Relaxed surfaces of CaZnPbAs2 (P-3m1)

Miller indices refer to the conventional cell with roughly a = 4.2 Å, c = 16.8 Å. A slab's termination, or an adsorbate's site, needn't be the most stable one. Unless it was free, the lattice is the bulk crystal's, which may come from another functional.

A (0001) slab (4 As, 2 Ca, 2 Pb and 2 Zn atoms), relaxed in r2SCAN+rVV10:
10
Lattice="4.1471 0 0 -2.0736 3.5915 0 0 0 28.5649" pbc="T T F"
Pb 0 2.394 7.511
As 2.074 1.197 9.023
Ca 0 0 10.809
As 0 2.394 12.608
Zn 2.074 1.197 13.375
Zn 0 2.394 15.19
As 2.074 1.197 15.957
Ca 0 0 17.756
As 0 2.394 19.542
Pb 2.074 1.197 21.054
